LuRhF6 (R-3)

LuRhF6 was derived from InRhF6 (R-3; itself a constructed crystal) by replacing In by Lu. Relaxed with PBEsol (VASP) in place of PBEsol (our DFT code), this cell has proportions that differ by 3%, so its geometry is uncertain.

How was it computed?
r2SCAN: meta-GGA DFT (our DFT code), gave the structure
HSE06: hybrid DFT (our DFT code), relaxed for itself
PBEsol: plane-wave DFT (our DFT code), relaxed for itself

Computing times, on virtual CPUs of a shared AMD EPYC server
Method | k-points | One run
r2SCAN (our DFT code) | 6×6×6 | 32 s on 1 CPU
PBEsol (our DFT code) | 6×6×6 | 19 s on 1 CPU
r2SCAN+SOC (our DFT code) | 6×6×6 | 57 s on 1 CPU
r2SCAN0 (our DFT code) | 3×3×3 | 33 s on 1 CPU
HSE06 (our DFT code) | 3×3×3 | 25 s on 1 CPU
PBEsol+DMFT (w2dynamics) | 8×8×8 | not given
One run is the wall time to compute the 8-atom cell from scratch, at fixed geometry with those k-points, plus any analysis of its bands, orbitals and charges, which differs between methods. Semilocal runs correct the energies, forces and stresses of r2SCAN0 (our DFT code) and HSE06 (our DFT code) for a coarse k-mesh, and a single run's time leaves them out. DMFT's k-points and times are for primitive cells, which can have fewer atoms, and one run covers its bands and all the iterations of its loop.

The HSE06 k-mesh is coarse, which can put its gap about 0.05 eV off.

What does the calculation predict?
Property | Method and value
Band gap (eV) | r2SCAN gives 2.57, HSE06 gives 4.49, PBEsol gives 1.91
Formation energy (eV/atom) | r2SCAN gives −3.049, HSE06 gives −3.024, PBEsol gives −2.734
Volume per atom (Å³) | r2SCAN gives 14.25, HSE06 gives 16.00, PBEsol gives 14.96
Mean static permittivity | r2SCAN gives 5.7, PBEsol gives 5.7

In r2SCAN the gap is nearly direct; the valence edge is mainly Rh d and F p; the conduction edge is mainly Rh d. In VASP, PBEsol gives a volume per atom of 14.53 Å³ (while in our DFT code it gives 14.96 Å³). r2SCAN0 typically makes a semiconductor's gap 0.7 eV too wide. The hybrid r2SCAN0 in our DFT code disagrees on the band gap, giving 5.85 eV. Dynamical mean-field theory (PBEsol+DMFT in w2dynamics; U = 4.5 eV and J = 0.67 eV on Rh d; a static U of 12 eV on F p; no 4f states) describes the paramagnet at 600 K. Such results depend on U and J. The paramagnet is an insulator, but the Monte Carlo doesn't settle the size of its gap. It has no large unscreened d moment.

What is known of its stability?
At 0 K, r2SCAN finds no imaginary vibration at the zone centre.

Where are the atoms?
The crystal is trigonal (R-3). Its primitive cell in JSON:
{"lattice_angstrom": [[2.6176, 1.5113, 4.8043], [-2.6176, 1.5113, 4.8043], [0.0, -3.0226, 4.8043]], "species": ["F", "F", "F", "F", "F", "F", "Rh", "Lu"], "fractional": [[0.1261, 0.3963, 0.7359], [0.8739, 0.6037, 0.2641], [0.3963, 0.7359, 0.1261], [0.6037, 0.2641, 0.8739], [0.7359, 0.1261, 0.3963], [0.2641, 0.8739, 0.6037], [0.5, 0.5, 0.5], [0.0, 0.0, 0.0]]}